Relaxed structures from a DFT study of interstitial H in amorphous In-Ga-Zn oxide (In:Ga:Zn = 2:1:3)

They can include metastable forms and reference structures, such as a clean host or a free molecule. Learned potentials proposed many of the starting structures, and made any amorphous part.

A periodic cell (Ga12HIn24O90Zn36, charge -1), relaxed in HSE06:
163
Lattice="12.6329 0 0 0 12.6329 0 0 0 12.6329" pbc="T T T"
In 5.45 2.889 0.007
Zn 8.53 9.506 0.055
In 6.47 12.046 0.134
Ga 0.739 5.364 0.313
In 1.851 8.519 0.328
Zn 4.292 5.765 0.447
Zn 11.032 7.14 0.371
Zn 11.444 9.938 0.481
O 3.425 2.193 0.55
O 8.503 11.357 0.619
Zn 1.441 1.907 0.688
O 2.365 6.294 0.653
O 1.642 10.844 0.691
Zn 10.815 0.628 0.814
O 12.11 2.02 0.85
O 5.566 7.124 0.97
O 12.519 8.415 1.133
O 5.656 10.293 1.051
O 6.269 1.131 1.305
Zn 3.606 10.881 1.319
O 11.206 11.518 1.638
O 9.266 4.045 1.665
O 5.125 4.238 1.676
In 7.967 2.328 1.834
In 8.142 6.757 1.848
O 8.041 8.787 1.88
O 0.129 5.362 2.006
O 2.978 9.037 2.043
O 10.265 6.616 2.162
Zn 0.543 11.685 2.159
O 9.432 0.938 2.282
Ga 9.282 11.671 2.293
O 1.452 0.812 2.442
Zn 3.738 2.899 2.409
Zn 4.54 8.006 2.373
Ga 6.738 9.877 2.509
Zn 2.045 5.718 2.754
Zn 11.955 7.67 2.865
H 11.614 3.155 2.986
In 10.952 4.784 3.043
O 7.321 11.541 3.038
O 3.972 11.681 3.076
Zn 5.746 0.182 3.196
Zn 0.121 2.013 3.227
Ga 5.468 5.22 3.231
O 4.078 6.405 3.336
O 7.235 5.774 3.377
O 2.626 4.025 3.495
Zn 1.737 9.096 3.591
O 4.581 1.673 3.678
O 1.158 7.237 3.68
O 5.574 9.089 3.725
O 0.823 10.739 3.788
O 7.605 2.454 3.853
O 9.75 11.104 3.959
In 2.819 0.583 4.125
O 11.319 8.631 4.336
O 11.48 1.179 4.423
In 9.541 1.714 4.446
In 4.268 10.465 4.782
In 11.619 10.681 4.777
O 1.483 2.108 4.87
O 9.727 3.975 4.85
O 5.579 4.405 4.89
In 7.713 4.307 5.008
O 11.98 5.371 4.972
Zn 3.701 7.009 5.125
In 7.974 11.324 5.132
Zn 5.597 2.358 5.287
Ga 0.728 6.471 5.302
Zn 9.736 8.526 5.35
O 2.889 8.833 5.264
O 5.955 12.048 5.251
Ga 2.503 3.692 5.373
O 8.004 9.265 5.411
Zn 6.352 8.467 5.523
O 2.406 5.659 5.757
O 3.221 12.01 5.846
O 8.904 0.364 5.866
O 3.878 2.665 6.121
In 0.019 1.416 6.155
O 12.455 11.993 6.231
O 5.239 7.156 6.319
O 7.11 2.646 6.583
In 10.706 4.902 6.573
O 5.148 9.835 6.65
Zn 5.512 5.285 6.68
O 10.049 6.984 6.689
O 0.582 7.604 6.718
O 10.69 9.958 6.651
O 7.513 5.459 6.877
O 11.669 2.993 6.989
Ga 2.101 8.622 6.968
Zn 1.642 11.762 7.01
In 5.149 11.849 7.204
Zn 11.478 8.302 7.344
O 1.88 3.809 7.383
Zn 8.214 0.814 7.582
Zn 11.051 11.611 7.587
O 1.51 0.958 7.741
Zn 8.438 7.064 7.744
O 1.665 10.09 7.84
Zn 2.728 5.536 7.907
In 3.236 2.21 7.991
O 3.126 7.609 8.155
In 5.105 8.359 8.209
O 6.997 12.011 8.21
In 7.513 3.797 8.265
O 9.582 3.976 8.255
O 4.569 4.64 8.27
Zn 0.291 3.778 8.396
O 9.982 0.453 8.506
Zn 10.574 2.266 8.462
O 4.659 0.678 8.571
O 7.18 8.318 8.6
O 11.907 5.418 8.713
O 11.886 8.503 9.245
O 12.268 11.8 9.177
O 7.633 1.945 9.342
O 5.038 10.168 9.437
Zn 0.717 0.827 9.516
Zn 0.597 10.004 9.474
In 7.279 10.331 9.604
Ga 6.231 0.694 9.656
O 12.18 2.443 9.677
Zn 10.21 5.197 9.709
O 9.3 6.915 9.671
O 6.979 4.988 9.921
Ga 5.142 5.179 9.925
O 2.132 5.718 9.858
O 9.345 10.362 9.872
O 2.705 2.399 9.959
In 0.244 6.776 9.983
O 5.104 7.027 10.098
Zn 10.2 8.658 10.214
Zn 3.112 7.508 10.297
O 2.142 11.071 10.37
In 10.508 11.992 10.36
In 7.408 7.019 10.559
Ga 3.829 10.492 10.782
O 7.002 12.074 10.817
Zn 2.502 4.072 10.854
O 1.38 8.269 10.915
O 5.366 1.637 11.037
Zn 8.647 2.08 10.978
O 9.971 3.898 11.221
In 3.412 0.998 11.327
O 7.164 8.937 11.386
O 4.426 4.53 11.515
O 1.286 0.749 11.579
O 10.178 1.053 11.576
In 11.772 2.823 11.639
O 11.948 11.027 11.62
O 12.065 6.033 11.804
O 3.743 8.921 11.778
Ga 1.04 11.571 11.764
O 1.065 3.745 12.144
O 4.23 11.822 12.071
O 10.187 8.672 12.203
O 7.603 3.036 12.43
Zn 5.547 8.667 12.43
O 8.2 6.166 12.464
Ga 8.833 4.47 12.563

A periodic cell (Ga12HIn24O90Zn36, charge -1), relaxed in r2SCAN:
163
Lattice="12.6329 0 0 0 12.6329 0 0 0 12.6329" pbc="T T T"
Ga 8.925 4.418 0.056
Zn 8.529 9.435 0.098
In 6.441 11.983 0.072
O 3.534 1.996 0.386
Zn 10.918 7.047 0.436
In 1.809 8.416 0.414
Zn 11.462 9.872 0.411
Ga 0.69 5.141 0.494
Zn 4.266 5.702 0.49
Zn 1.539 1.792 0.62
O 1.627 10.732 0.642
O 8.466 11.286 0.642
O 2.284 6.149 0.837
Zn 10.863 0.613 0.864
O 12.134 2.011 0.893
O 5.581 7.085 0.904
O 5.638 10.25 1.053
O 12.452 8.353 1.227
O 6.286 1.053 1.27
Zn 3.583 10.83 1.28
O 5.037 4.188 1.634
O 11.201 11.445 1.582
O 9.405 3.861 1.754
In 7.947 2.237 1.855
H 1.866 3.037 1.929
In 7.987 6.692 1.926
O 8.023 8.743 1.944
O 2.987 8.981 2.082
Zn 0.532 11.569 2.143
O 0.134 4.715 2.202
O 10.228 6.498 2.245
O 9.466 0.876 2.333
Zn 3.584 2.825 2.261
Zn 4.63 8.009 2.329
Ga 9.293 11.613 2.276
O 1.393 0.625 2.443
Ga 6.729 9.891 2.528
Zn 0.433 2.471 2.784
Zn 2.179 5.684 2.841
Zn 11.759 7.656 2.931
O 4.004 11.633 3.036
Zn 5.713 0.189 3.118
O 7.293 11.547 3.089
In 10.911 4.62 3.227
O 7.022 5.609 3.344
Ga 5.147 4.995 3.363
O 4.109 6.532 3.38
O 4.552 1.688 3.549
Zn 1.639 8.908 3.536
O 1.02 7.075 3.626
O 3.2 4.223 3.651
O 5.561 9.113 3.75
O 0.832 10.593 3.779
O 7.587 2.419 3.885
In 2.81 0.595 4.021
O 11.539 2.432 3.99
O 9.767 11.1 3.956
In 9.6 1.822 4.397
O 11.253 8.58 4.45
O 1.623 2.324 4.665
In 4.032 10.363 4.705
In 11.641 10.634 4.767
O 9.626 4.102 4.924
In 7.612 4.326 5.01
O 5.527 4.346 5.072
O 11.973 5.301 5.066
In 8.003 11.509 5.143
Zn 3.751 7.036 5.18
Zn 5.724 2.064 5.302
Ga 0.727 6.405 5.334
O 2.769 8.753 5.258
O 6.108 12.579 5.327
Ga 2.745 3.706 5.413
Zn 6.351 8.594 5.547
Zn 9.667 8.641 5.465
O 7.981 9.457 5.54
O 2.456 5.701 5.817
O 3.174 12.02 5.757
O 9.21 0.436 5.86
In 0.057 1.784 5.859
O 12.285 12.373 5.889
O 3.986 2.493 6.127
O 5.278 7.235 6.36
O 5.093 9.943 6.533
O 7.213 2.573 6.654
In 10.64 4.987 6.662
O 0.533 7.535 6.749
O 10.789 10.088 6.679
Zn 5.517 5.352 6.757
O 10.022 7.081 6.759
Zn 1.466 11.896 6.805
O 7.506 5.477 6.943
O 11.617 3.057 7
Ga 1.992 8.646 6.98
In 5.129 11.945 7.103
O 1.904 3.781 7.326
Zn 11.491 8.374 7.369
Zn 11.002 11.897 7.405
Zn 8.192 0.942 7.478
O 1.437 1.035 7.579
O 1.331 10.185 7.561
Zn 8.405 7.085 7.795
Zn 2.689 5.554 7.9
In 3.233 2.163 7.968
O 7.013 12.068 8.137
O 3.065 7.742 8.197
In 5.082 8.406 8.203
In 7.497 3.809 8.321
O 9.568 4.01 8.318
O 4.532 4.659 8.279
Zn 0.313 3.796 8.379
O 9.895 0.508 8.512
Zn 10.554 2.288 8.46
O 4.603 0.605 8.636
O 7.169 8.351 8.592
O 11.888 5.402 8.786
O 12.23 11.924 9.048
O 11.925 8.499 9.278
Zn 0.452 10.13 9.322
Zn 0.731 0.894 9.422
O 7.657 1.977 9.397
O 5.048 10.173 9.406
In 7.307 10.33 9.55
Ga 6.286 0.678 9.61
O 12.169 2.463 9.643
O 9.297 6.904 9.715
Zn 10.189 5.177 9.792
O 2.12 5.684 9.807
O 9.368 10.332 9.848
O 2.599 2.345 9.903
Ga 5.098 5.199 9.941
O 6.94 4.992 9.992
In 0.205 6.713 10.104
O 5.073 7.05 10.082
Zn 10.217 8.644 10.222
Zn 3.088 7.484 10.316
O 2.097 10.933 10.264
In 10.5 11.999 10.302
In 7.413 6.984 10.635
Ga 3.8 10.416 10.732
Zn 2.484 4.039 10.815
O 7.061 12.053 10.777
O 5.411 1.636 10.959
Zn 8.679 2.084 11.01
O 1.377 8.101 11.057
In 3.458 0.922 11.176
O 9.974 3.859 11.267
O 7.175 8.922 11.4
O 1.289 0.661 11.539
O 4.362 4.52 11.505
O 11.961 10.904 11.487
O 10.21 1.024 11.61
In 11.79 2.764 11.634
Ga 1.049 11.48 11.702
O 3.725 8.886 11.789
O 12.052 5.923 11.993
O 4.226 11.748 11.999
O 1.069 3.679 12.078
O 10.176 8.603 12.212
Zn 5.531 8.648 12.388
O 7.633 3.034 12.496
O 8.298 6.123 12.549
In 5.46 2.852 12.605

A periodic cell (Ga12HIn24O90Zn36, charge -1), relaxed in HSE06:
163
Lattice="12.6329 0 0 0 12.6329 0 0 0 12.6329" pbc="T T T"
Ga 8.92 4.415 0.064
Zn 8.515 9.42 0.107
In 6.437 11.984 0.073
O 3.54 2.01 0.381
Zn 10.947 7.068 0.443
In 1.803 8.412 0.418
Zn 11.467 9.884 0.407
Ga 0.686 5.127 0.507
Zn 4.261 5.692 0.486
Zn 1.54 1.802 0.607
O 1.62 10.733 0.64
O 8.444 11.271 0.66
Zn 10.855 0.612 0.835
O 12.138 1.999 0.859
O 2.274 6.131 0.852
O 5.536 7.093 0.897
O 5.636 10.259 1.044
O 12.455 8.362 1.237
O 6.292 1.05 1.266
Zn 3.578 10.817 1.277
O 5.039 4.182 1.637
O 11.194 11.456 1.577
O 9.4 3.857 1.755
In 7.944 2.236 1.851
H 1.859 3.055 1.922
In 8.027 6.685 1.947
O 7.996 8.724 1.946
O 2.97 8.968 2.073
Zn 0.531 11.569 2.148
O 0.102 4.698 2.199
O 10.233 6.492 2.245
O 9.459 0.882 2.313
Zn 3.587 2.831 2.271
Zn 4.62 8.007 2.34
Ga 9.3 11.621 2.268
O 1.391 0.629 2.448
Ga 6.721 9.896 2.518
Zn 0.422 2.46 2.781
Zn 2.197 5.694 2.85
Zn 11.76 7.651 2.945
O 3.991 11.625 3.039
Zn 5.7 0.185 3.112
O 7.28 11.544 3.093
In 10.903 4.614 3.225
O 7.041 5.6 3.335
Ga 5.163 4.998 3.358
O 4.124 6.528 3.398
Zn 1.64 8.909 3.544
O 4.538 1.677 3.558
O 1.019 7.07 3.639
O 3.199 4.226 3.665
O 5.55 9.133 3.745
O 0.796 10.58 3.777
O 7.605 2.421 3.872
O 9.767 11.126 3.949
In 2.804 0.593 4.013
O 11.529 2.42 3.997
In 9.598 1.811 4.377
O 11.216 8.594 4.435
O 1.625 2.309 4.687
In 4.033 10.377 4.714
In 11.621 10.628 4.767
O 9.625 4.106 4.912
In 7.617 4.31 5.002
O 5.545 4.348 5.059
O 11.957 5.317 5.067
In 8.001 11.515 5.122
Zn 3.751 7.038 5.194
Zn 5.715 2.063 5.319
Ga 0.728 6.396 5.342
O 2.779 8.765 5.257
O 6.112 12.58 5.34
Ga 2.746 3.699 5.42
Zn 6.341 8.627 5.542
Zn 9.661 8.642 5.499
O 7.979 9.48 5.537
O 3.165 12.029 5.738
O 9.188 0.443 5.835
O 2.451 5.698 5.825
In 0.051 1.778 5.855
O 12.276 12.377 5.881
O 3.994 2.517 6.151
O 5.287 7.252 6.365
O 5.08 9.96 6.536
In 10.626 4.979 6.643
O 7.222 2.583 6.653
Zn 5.541 5.366 6.743
O 0.547 7.543 6.739
O 10.802 10.075 6.681
O 10.024 7.072 6.777
Zn 1.463 11.891 6.784
O 7.522 5.464 6.935
O 11.628 3.065 6.988
Ga 2.003 8.65 6.978
In 5.154 11.945 7.108
O 1.91 3.772 7.33
Zn 11.504 8.356 7.382
Zn 11.013 11.887 7.404
Zn 8.191 0.934 7.472
O 1.427 1.023 7.585
O 1.332 10.184 7.551
Zn 8.402 7.071 7.816
Zn 2.707 5.538 7.906
In 3.212 2.133 7.959
O 3.081 7.767 8.199
In 5.092 8.411 8.209
O 7.017 12.066 8.153
In 7.514 3.806 8.314
O 9.579 4.014 8.307
O 4.551 4.699 8.272
Zn 0.31 3.802 8.373
O 9.903 0.513 8.495
Zn 10.573 2.289 8.453
O 4.617 0.607 8.616
O 7.17 8.371 8.58
O 11.9 5.403 8.816
O 12.22 11.915 9.05
O 11.931 8.486 9.296
Zn 0.453 10.127 9.308
Zn 0.727 0.881 9.429
O 7.652 1.981 9.396
O 5.053 10.168 9.411
Ga 6.287 0.674 9.612
O 12.175 2.459 9.648
In 7.306 10.325 9.559
O 9.284 6.905 9.732
Zn 10.191 5.18 9.787
O 2.128 5.687 9.805
O 2.636 2.344 9.9
Ga 5.112 5.21 9.935
O 9.361 10.343 9.86
O 6.951 4.999 9.97
In 0.217 6.701 10.125
O 5.093 7.054 10.09
Zn 10.216 8.653 10.232
Zn 3.093 7.491 10.31
O 2.088 10.908 10.265
In 10.499 12.002 10.29
In 7.416 6.973 10.655
Ga 3.799 10.423 10.726
Zn 2.495 4.037 10.812
O 7.039 12.039 10.782
O 5.421 1.625 10.972
Zn 8.668 2.091 11.014
O 1.382 8.072 11.082
In 3.47 0.935 11.187
O 9.976 3.863 11.279
O 7.175 8.903 11.398
O 1.317 0.651 11.521
O 4.382 4.518 11.495
O 11.958 10.936 11.496
O 10.202 1.021 11.585
In 11.786 2.774 11.624
Ga 1.056 11.477 11.698
O 3.717 8.898 11.778
O 12.062 5.925 12.006
O 4.216 11.755 11.986
O 1.059 3.686 12.063
O 10.176 8.611 12.223
Zn 5.52 8.643 12.379
O 7.627 3.034 12.506
In 5.459 2.853 12.602
O 8.274 6.109 12.57

A periodic cell (Ga12HIn24O90Zn36, charge -1), relaxed in r2SCAN:
163
Lattice="12.6329 0 0 0 12.6329 0 0 0 12.6329" pbc="T T T"
In 5.564 2.766 0.088
O 7.694 2.909 0.079
O 8.308 6.055 0.11
Zn 8.521 9.354 0.068
In 6.479 11.95 0.141
Zn 11.108 7.103 0.218
Ga 8.891 4.331 0.271
Zn 11.46 9.918 0.336
Zn 4.168 5.62 0.426
In 1.868 8.427 0.366
Ga 0.704 5.077 0.545
O 8.533 11.244 0.517
O 3.445 2.034 0.59
Zn 1.463 1.754 0.661
O 5.337 7.074 0.736
O 1.626 10.805 0.667
Zn 10.766 0.621 0.805
O 2.23 6.143 0.83
O 12.087 2.002 0.962
O 12.526 8.437 1.105
O 5.683 10.176 1.057
Zn 3.609 10.822 1.276
O 6.204 0.956 1.367
O 11.23 11.469 1.512
O 5.049 4.176 1.618
O 8.163 8.671 1.915
O 9.313 4.032 2.041
O 10.673 6.439 1.972
O 3.001 8.982 2.056
Zn 0.529 11.631 2.144
In 8.508 6.634 2.2
Ga 9.254 11.568 2.191
O 9.443 0.842 2.302
O 0.311 4.485 2.285
Zn 4.628 7.925 2.302
Zn 3.85 2.699 2.378
O 1.389 0.78 2.478
In 7.828 2.315 2.457
Ga 6.786 9.706 2.506
Zn 2.171 5.658 2.84
Zn 11.886 7.74 2.811
Zn 0.32 2.479 2.865
O 7.429 11.366 3.011
O 3.958 11.648 3.03
Zn 5.769 0.066 3.195
O 6.826 5.962 3.218
In 10.919 4.678 3.327
Ga 5.189 5.061 3.28
O 3.993 6.478 3.375
Zn 1.715 8.968 3.542
O 3.154 4.092 3.551
O 1.024 7.087 3.618
O 5.578 9.009 3.73
O 4.674 1.609 3.783
O 0.819 10.652 3.788
O 9.93 11.324 3.927
In 2.821 0.566 4.08
O 11.433 2.574 4.052
O 9.332 6.189 4.183
In 10.234 0.903 4.35
O 11.266 8.535 4.378
O 1.609 2.302 4.694
In 4.244 10.402 4.725
In 11.668 10.517 4.828
O 5.722 4.389 4.975
In 7.727 5.133 4.968
Zn 9.619 7.917 5.108
In 8.031 11.199 5.112
O 11.911 5.227 5.164
Zn 3.71 7.054 5.171
O 2.801 8.811 5.245
O 5.987 11.909 5.178
Ga 0.634 6.415 5.304
O 8.103 9.131 5.297
Zn 5.706 2.386 5.357
Ga 2.667 3.756 5.359
O 9.233 3.759 5.492
O 11.82 0.07 5.635
Zn 6.382 8.472 5.585
O 8.781 0.397 5.704
O 2.377 5.666 5.752
O 3.234 12.007 5.813
H 8.728 3.054 5.947
In 0.157 1.885 6.05
O 3.976 2.745 6.174
O 5.24 7.105 6.342
O 5.098 9.785 6.602
O 0.479 7.577 6.694
O 10.911 10.187 6.725
O 7.04 2.41 6.806
In 10.597 4.948 6.826
Zn 5.433 5.214 6.772
O 10.006 7.019 6.901
Ga 1.975 8.64 6.937
O 11.602 3.072 7.14
O 7.413 5.505 7.095
Zn 1.797 11.867 7.11
In 5.187 11.819 7.166
Zn 11.395 8.41 7.328
O 1.818 3.77 7.368
Zn 11.075 11.975 7.394
Zn 8.142 0.852 7.478
O 1.492 1.023 7.58
O 1.321 10.168 7.59
Zn 2.644 5.544 7.885
Zn 8.369 7.103 7.937
In 3.307 2.266 8.018
O 3.01 7.66 8.139
In 5.061 8.323 8.213
O 7.013 12.015 8.182
O 4.476 4.551 8.331
O 9.866 0.51 8.446
In 7.447 3.744 8.382
O 7.14 8.467 8.444
Zn 0.292 3.85 8.505
O 9.505 3.972 8.49
O 4.637 0.639 8.573
Zn 10.521 2.282 8.577
O 11.792 5.407 8.841
O 12.263 12.019 9.012
O 11.879 8.498 9.242
Zn 0.379 10.146 9.352
O 4.986 10.175 9.364
Zn 0.788 0.958 9.489
O 7.636 1.944 9.52
In 7.273 10.284 9.564
Ga 6.247 0.671 9.658
O 12.17 2.483 9.725
O 2.059 5.622 9.8
O 9.214 6.877 9.826
O 9.346 10.349 9.829
O 2.549 2.271 9.93
Zn 10.135 5.155 9.941
Ga 5.055 5.154 9.979
O 5.002 7.004 10.049
O 6.889 4.927 10.094
In 0.197 6.73 10.057
Zn 10.162 8.644 10.166
O 2.081 11.014 10.224
In 10.493 12.004 10.25
Zn 3.063 7.477 10.287
Ga 3.778 10.478 10.701
Zn 2.438 3.999 10.833
O 6.935 11.987 10.798
In 7.432 6.803 10.94
O 5.344 1.649 11.017
O 1.365 8.118 11.002
Zn 8.634 2.086 11.149
In 3.423 0.953 11.334
O 9.955 3.86 11.441
O 7.162 8.83 11.373
O 11.998 10.866 11.365
O 4.303 4.416 11.502
O 1.26 0.668 11.6
O 10.237 1.017 11.562
In 11.774 2.789 11.704
O 3.674 8.94 11.728
Ga 1.055 11.481 11.704
O 12.153 5.799 11.923
O 4.185 11.745 12.046
O 10.207 8.615 12.143
O 1.125 3.569 12.198
Zn 5.473 8.659 12.327

A periodic cell (Ga12HIn24O90Zn36, charge -1), relaxed in HSE06:
163
Lattice="12.6329 0 0 0 12.6329 0 0 0 12.6329" pbc="T T T"
In 5.577 2.734 0.115
O 7.691 2.919 0.078
O 8.321 6.035 0.132
Zn 8.514 9.352 0.072
In 6.476 11.938 0.134
Zn 11.123 7.119 0.234
Ga 8.905 4.314 0.292
Zn 11.467 9.929 0.338
Zn 4.169 5.608 0.423
In 1.863 8.418 0.369
Ga 0.698 5.068 0.541
O 8.517 11.239 0.529
Zn 1.463 1.742 0.641
O 3.445 2.049 0.584
O 5.316 7.073 0.75
O 1.614 10.812 0.667
Zn 10.75 0.622 0.798
O 2.222 6.125 0.839
O 12.094 1.981 0.932
O 5.682 10.173 1.044
O 12.532 8.447 1.114
O 6.193 0.934 1.347
Zn 3.601 10.812 1.269
O 11.216 11.475 1.516
O 5.047 4.165 1.623
O 8.143 8.662 1.914
O 9.348 4.013 2.046
O 10.669 6.444 1.978
O 2.979 8.974 2.053
Zn 0.524 11.633 2.149
In 8.525 6.646 2.207
Ga 9.248 11.581 2.192
O 9.442 0.846 2.314
O 0.277 4.471 2.267
Zn 4.605 7.928 2.312
Zn 3.836 2.716 2.386
O 1.391 0.793 2.478
In 7.838 2.336 2.513
Ga 6.777 9.71 2.496
Zn 2.176 5.663 2.841
Zn 11.889 7.733 2.819
Zn 0.295 2.467 2.859
O 7.426 11.361 3.009
O 3.946 11.639 3.032
Zn 5.753 0.074 3.177
O 6.865 5.936 3.202
In 10.926 4.681 3.322
Ga 5.229 5.072 3.26
O 4.014 6.459 3.383
O 3.1 4.082 3.553
O 1.024 7.083 3.629
Zn 1.711 8.975 3.553
O 5.572 9.024 3.726
O 4.651 1.607 3.781
O 0.786 10.647 3.791
O 9.928 11.333 3.924
In 2.818 0.564 4.07
O 11.423 2.565 4.056
O 9.331 6.185 4.185
In 10.232 0.898 4.357
O 11.237 8.549 4.36
O 1.616 2.268 4.73
In 4.25 10.413 4.728
In 11.646 10.509 4.824
O 5.73 4.407 4.961
In 7.74 5.124 4.964
Zn 9.613 7.914 5.118
In 8.028 11.202 5.088
O 11.9 5.236 5.161
Zn 3.712 7.048 5.174
O 2.813 8.816 5.239
O 5.99 11.904 5.176
Ga 0.641 6.401 5.309
O 8.101 9.15 5.304
Zn 5.71 2.41 5.352
Ga 2.666 3.742 5.363
O 9.225 3.757 5.514
O 11.81 0.081 5.639
Zn 6.374 8.512 5.604
O 8.785 0.376 5.7
O 2.376 5.659 5.757
O 3.238 12.017 5.792
H 8.696 3.074 5.972
In 0.154 1.876 6.06
O 3.994 2.769 6.191
O 5.242 7.127 6.347
O 5.076 9.809 6.615
O 0.489 7.584 6.675
O 10.937 10.179 6.726
O 7.069 2.43 6.802
In 10.595 4.945 6.821
Zn 5.452 5.237 6.766
O 10.007 7.01 6.908
Ga 1.982 8.641 6.928
O 11.616 3.082 7.134
O 7.424 5.502 7.085
Zn 1.813 11.862 7.084
In 5.209 11.832 7.153
Zn 11.406 8.395 7.334
O 1.825 3.755 7.361
Zn 11.069 11.971 7.389
Zn 8.143 0.847 7.471
O 1.488 1.009 7.586
O 1.332 10.168 7.575
Zn 2.663 5.529 7.886
Zn 8.364 7.103 7.95
In 3.292 2.243 8.003
O 3.015 7.674 8.131
In 5.059 8.334 8.221
O 7.01 12.02 8.192
O 4.492 4.587 8.326
O 9.87 0.519 8.444
In 7.463 3.749 8.381
O 7.136 8.495 8.411
O 4.651 0.643 8.548
Zn 0.299 3.859 8.503
O 9.512 3.973 8.489
Zn 10.54 2.286 8.571
O 11.797 5.411 8.844
O 12.249 12.016 9.016
O 11.889 8.492 9.254
Zn 0.38 10.153 9.325
O 4.99 10.157 9.388
Zn 0.79 0.95 9.492
O 7.622 1.956 9.525
In 7.268 10.281 9.562
Ga 6.245 0.671 9.658
O 12.18 2.481 9.727
O 2.035 5.604 9.78
O 9.223 6.881 9.831
O 9.334 10.362 9.844
O 2.58 2.266 9.922
Zn 10.145 5.152 9.938
Ga 5.064 5.18 9.974
O 4.98 7.022 10.043
O 6.897 4.965 10.069
In 0.199 6.72 10.065
Zn 10.173 8.663 10.178
O 2.069 10.979 10.226
In 10.492 12.008 10.243
Zn 3.054 7.476 10.273
Ga 3.771 10.473 10.708
Zn 2.454 3.993 10.831
O 6.909 11.972 10.796
O 5.353 1.642 11.031
In 7.483 6.782 10.974
O 1.372 8.077 11.024
Zn 8.622 2.089 11.156
In 3.436 0.968 11.343
O 7.166 8.793 11.372
O 11.99 10.894 11.376
O 10.225 1.013 11.549
O 9.97 3.863 11.456
O 4.314 4.43 11.487
O 1.289 0.655 11.58
In 11.771 2.78 11.695
O 3.661 8.95 11.745
Ga 1.059 11.474 11.697
O 12.155 5.816 11.93
O 4.165 11.751 12.035
O 1.111 3.573 12.18
O 10.207 8.623 12.152
Zn 5.465 8.635 12.313

A periodic cell (Ga12In24O90Zn36), relaxed in r2SCAN:
162
Lattice="12.6329 0 0 0 12.6329 0 0 0 12.6329" pbc="T T T"
Ga 8.977 4.485 0.042
O 8.344 6.181 0.016
Zn 8.525 9.438 0.071
In 6.438 12.112 0.121
Zn 4.189 5.757 0.394
Zn 10.907 7.076 0.401
In 1.785 8.452 0.394
Zn 11.431 9.944 0.427
Zn 1.473 1.74 0.53
O 3.434 2.015 0.463
Ga 0.7 5.108 0.543
O 8.46 11.321 0.581
O 1.585 10.82 0.667
Zn 10.73 0.663 0.823
O 2.245 6.173 0.834
O 5.494 7.095 0.849
O 12.143 1.951 0.881
O 5.632 10.319 1.022
O 12.439 8.409 1.187
Zn 3.57 10.869 1.287
O 6.354 1.177 1.42
O 4.865 4.192 1.48
O 9.667 3.766 1.608
O 11.157 11.545 1.588
O 8.033 8.704 1.864
In 7.946 2.552 1.975
O 2.977 9.003 2.049
In 8.149 6.628 2.103
Zn 3.775 2.639 2.243
O 10.368 6.393 2.225
Zn 0.514 11.688 2.153
Ga 9.18 11.659 2.242
O 0.323 4.463 2.257
Zn 4.568 7.964 2.305
O 1.488 0.794 2.421
O 9.317 0.958 2.365
Ga 6.722 9.821 2.44
Zn 0.4 2.447 2.79
O 7.169 4.497 2.82
Zn 2.252 5.672 2.825
Zn 11.824 7.642 2.876
O 3.986 11.695 3.037
O 7.356 11.442 3.065
Zn 5.777 0.101 3.213
Ga 5.17 4.783 3.235
In 10.943 4.485 3.257
O 4.257 6.406 3.361
O 3.207 4.069 3.507
O 1.058 7.099 3.548
Zn 1.678 9.006 3.526
O 4.769 1.713 3.71
O 5.57 9.066 3.691
O 0.719 10.638 3.759
O 11.524 2.43 3.995
O 9.841 11.376 3.971
In 2.885 0.649 4.079
O 7.906 6.903 4.2
O 11.073 8.537 4.322
In 10.201 0.908 4.397
O 1.603 2.348 4.636
In 4.261 10.437 4.774
In 11.585 10.495 4.809
O 9.564 4.177 4.891
In 7.717 4.937 4.942
O 5.664 4.444 5.019
O 12.014 5.256 5.036
Zn 3.773 7.067 5.103
Zn 9.411 8.056 5.054
Zn 6.58 8.122 5.161
O 2.825 8.8 5.161
In 7.925 11.275 5.195
O 5.899 11.984 5.239
Ga 2.646 3.783 5.342
Ga 0.711 6.434 5.255
Zn 5.63 2.394 5.427
O 8.634 0.533 5.632
O 8.011 9.295 5.635
O 11.773 0.043 5.672
O 2.445 5.687 5.663
O 3.166 12.086 5.766
In 0.152 1.849 5.971
O 3.868 2.63 6.113
O 5.287 7.225 6.293
In 10.622 4.936 6.605
O 0.525 7.634 6.6
O 10 7.012 6.721
O 10.926 10.152 6.73
O 6.934 2.444 6.812
Zn 5.454 5.361 6.777
O 4.778 9.937 6.751
Ga 2.038 8.686 6.882
O 11.629 3.09 7.043
O 7.438 5.518 7.026
Zn 1.756 11.909 7.062
In 5.095 11.903 7.228
O 1.832 3.861 7.338
Zn 11.413 8.352 7.28
Zn 11.076 11.921 7.429
Zn 8.124 0.927 7.453
O 1.34 10.195 7.538
O 1.451 1.062 7.585
Zn 8.416 7.166 7.805
Zn 2.629 5.624 7.883
In 3.266 2.327 8.009
O 3.03 7.677 8.1
In 5.088 8.406 8.151
O 6.976 12.071 8.186
In 7.453 3.801 8.313
O 9.521 3.997 8.28
O 4.468 4.611 8.267
O 9.862 0.523 8.417
Zn 0.273 3.87 8.44
Zn 10.526 2.303 8.466
O 4.579 0.687 8.672
O 7.151 8.339 8.654
O 11.845 5.452 8.799
O 12.247 11.975 9.046
O 11.893 8.503 9.213
Zn 0.417 10.114 9.285
Zn 0.725 0.958 9.463
O 7.63 2.01 9.453
O 5.05 10.171 9.469
Ga 6.288 0.699 9.638
In 7.268 10.326 9.61
O 12.143 2.499 9.674
Zn 10.131 5.198 9.726
O 9.286 6.934 9.731
O 2.053 5.702 9.814
O 9.342 10.367 9.845
O 2.586 2.374 9.927
Ga 5.06 5.236 9.901
O 6.897 5.018 10.001
O 4.989 7.072 10.027
In 0.15 6.74 10.129
Zn 10.215 8.687 10.2
O 2.074 10.915 10.243
Zn 3.039 7.522 10.275
In 10.469 12.035 10.274
In 7.402 6.998 10.649
Zn 2.425 4.079 10.815
Ga 3.784 10.436 10.756
O 7.035 12.075 10.815
Zn 8.647 2.152 11.049
O 1.335 8.142 11.032
O 5.416 1.581 11.078
In 3.444 0.936 11.188
O 9.956 3.9 11.218
O 4.317 4.527 11.442
O 7.151 8.921 11.411
O 1.289 0.646 11.473
O 11.92 10.946 11.475
O 10.184 1.069 11.581
In 11.742 2.826 11.663
Ga 1.024 11.468 11.674
O 3.678 8.903 11.802
O 12.065 5.877 12.049
O 4.175 11.78 12.029
O 1.086 3.628 12.143
O 10.195 8.641 12.189
Zn 5.498 8.685 12.384
In 5.488 2.964 12.543
O 7.64 3.127 12.521
